Relaxed crystal structures

GaVO4 (Fd-3m), relaxed in r2SCAN:
{"group": "Fd-3m", "origin": 2, "cell": {"a": 8.203}, "sites": [["Ga", "8a", 0.125, 0.125, 0.125], ["V", "8b", 0.375, 0.375, 0.375], ["O", "32e", 0.2547, 0.2547, 0.2547]]}
